Relaxed point defects in SbLi5In2S4Te2Se2 (P2)

Each is one defect in a periodic cell, named by the atoms that it adds and removes. Nearby atoms may have rearranged, and its site needn't be the most stable one. Unless it was free, the lattice is the bulk crystal's, which may come from another functional.

One Te vacancy (In8Li20S16Sb4Se8Te7, charge +2), relaxed in r2SCAN+rVV10:
63
Lattice="-11.8247 0 0.0079 5.8437 0 11.5239 -5.9124 11.8238 0.0039" pbc="T T T"
Sb -5.904 5.889 0.02
Sb -11.813 5.95 0.013
Sb -11.825 11.821 0.02
Li -2.92 2.945 0.115
S -10.378 1.362 1.257
S -4.503 1.361 1.315
S -13.166 4.533 1.332
S -7.29 4.454 1.287
S -4.476 7.236 1.313
S -10.399 7.327 1.302
S -13.193 10.38 1.286
S -7.29 10.402 1.292
Li -11.629 3.046 2.418
Li -14.92 11.642 2.422
Li -5.797 3.016 2.537
Li -8.979 5.787 2.469
Li -5.8 8.877 2.453
Li -9 11.672 2.503
Li -3.064 5.745 2.577
Li -11.688 8.97 2.563
Te -1.538 1.602 3.928
Te -7.461 1.389 4.002
Te -13.338 7.418 4.044
Te -7.437 7.389 4.056
Se -4.398 10.254 4.082
Se -4.478 4.417 4.223
Se -10.426 4.465 4.153
Se -10.347 10.357 4.222
In -6.343 11.343 5.257
In -8.521 3.423 5.413
In -3.004 3.021 5.816
In -0.043 5.904 5.819
In -5.844 5.953 5.821
In -8.976 8.851 5.817
In -2.955 8.927 5.816
In -11.802 11.783 5.833
Se -7.413 10.348 7.319
Se -1.388 4.308 7.364
Se -7.436 4.497 7.402
Se -1.65 10.52 7.372
Te -4.454 1.522 7.591
Te -4.368 7.414 7.624
Te -10.457 7.453 7.636
Li -6.127 3.055 9.048
Li -2.845 5.649 9.009
Li -6.105 8.942 9.009
Li -0.346 9.027 9.012
Li -8.85 11.643 9.017
Li -8.88 5.788 9.06
Li -0.182 3.056 9.153
Li -2.927 11.709 9.153
S -1.451 1.326 10.171
S -1.491 7.224 10.237
S -7.403 7.284 10.223
S -10.563 10.373 10.236
S -4.617 10.423 10.209
S 4.403 1.417 10.274
S 1.357 4.449 10.299
S -4.619 4.492 10.256
Sb 5.837 0.002 11.514
Li -3.011 2.899 11.474
Li -8.956 8.788 11.529
Li -3.029 8.806 11.506

One Te vacancy (In8Li20S16Sb4Se8Te7), loosely relaxed in r2SCAN+rVV10:
63
Lattice="-11.8247 0 0.0079 5.8437 0 11.5239 -5.9124 11.8238 0.0039" pbc="T T T"
Sb -5.886 0.001 0.018
Li -2.917 2.937 0.102
S -13.165 10.342 1.24
S -7.28 10.366 1.248
S -10.377 1.335 1.321
S -13.193 4.543 1.303
S -7.284 4.485 1.276
S -10.381 7.282 1.29
S -4.487 7.277 1.286
S -4.493 1.355 1.352
Li -11.698 3.093 2.514
Li -14.832 11.594 2.534
Li -5.822 3.03 2.582
Li -8.98 5.743 2.569
Li -3.086 5.772 2.599
Li -11.665 8.943 2.581
Li -5.798 8.93 2.57
Li -8.941 11.651 2.561
Te -7.518 1.501 4.041
Te -1.489 1.522 3.974
Te -13.347 7.43 4.066
Te -7.448 7.389 4.073
Se -10.356 4.387 4.219
Se -4.512 4.417 4.231
Se -10.35 10.376 4.222
Se -4.484 10.373 4.172
In 0.368 0.381 5.797
In -2.949 3.02 5.75
In -6.199 5.623 5.837
In -11.739 5.936 5.782
In -3.125 8.871 5.763
In -8.695 9.145 5.801
In -11.91 11.79 5.771
In -9.403 2.545 5.867
Se -7.782 4.125 7.345
Se -1.357 4.369 7.33
Se -1.694 10.41 7.339
Se -7.152 10.618 7.298
Te -4.459 1.52 7.524
Te -4.56 7.248 7.488
Te -10.271 7.582 7.519
Li -2.89 5.668 8.935
Li -6.081 8.979 8.929
Li -0.264 9.002 8.938
Li -8.777 11.677 8.949
Li -6.168 3.05 8.972
Li -8.855 5.759 8.954
Li -0.14 3.056 9.069
Li -2.9 11.73 9.07
S -1.424 1.372 10.203
S -4.63 4.457 10.234
S -1.48 7.231 10.167
S -7.391 7.271 10.172
S -10.533 10.402 10.2
S -4.576 10.446 10.2
S 4.421 1.408 10.273
S 1.361 4.477 10.273
Li -3.03 2.892 11.514
Sb -5.975 5.935 11.508
Sb -0.064 5.913 11.517
Li -8.953 8.783 11.462
Li -3.011 8.793 11.474
Sb -11.877 11.822 11.534
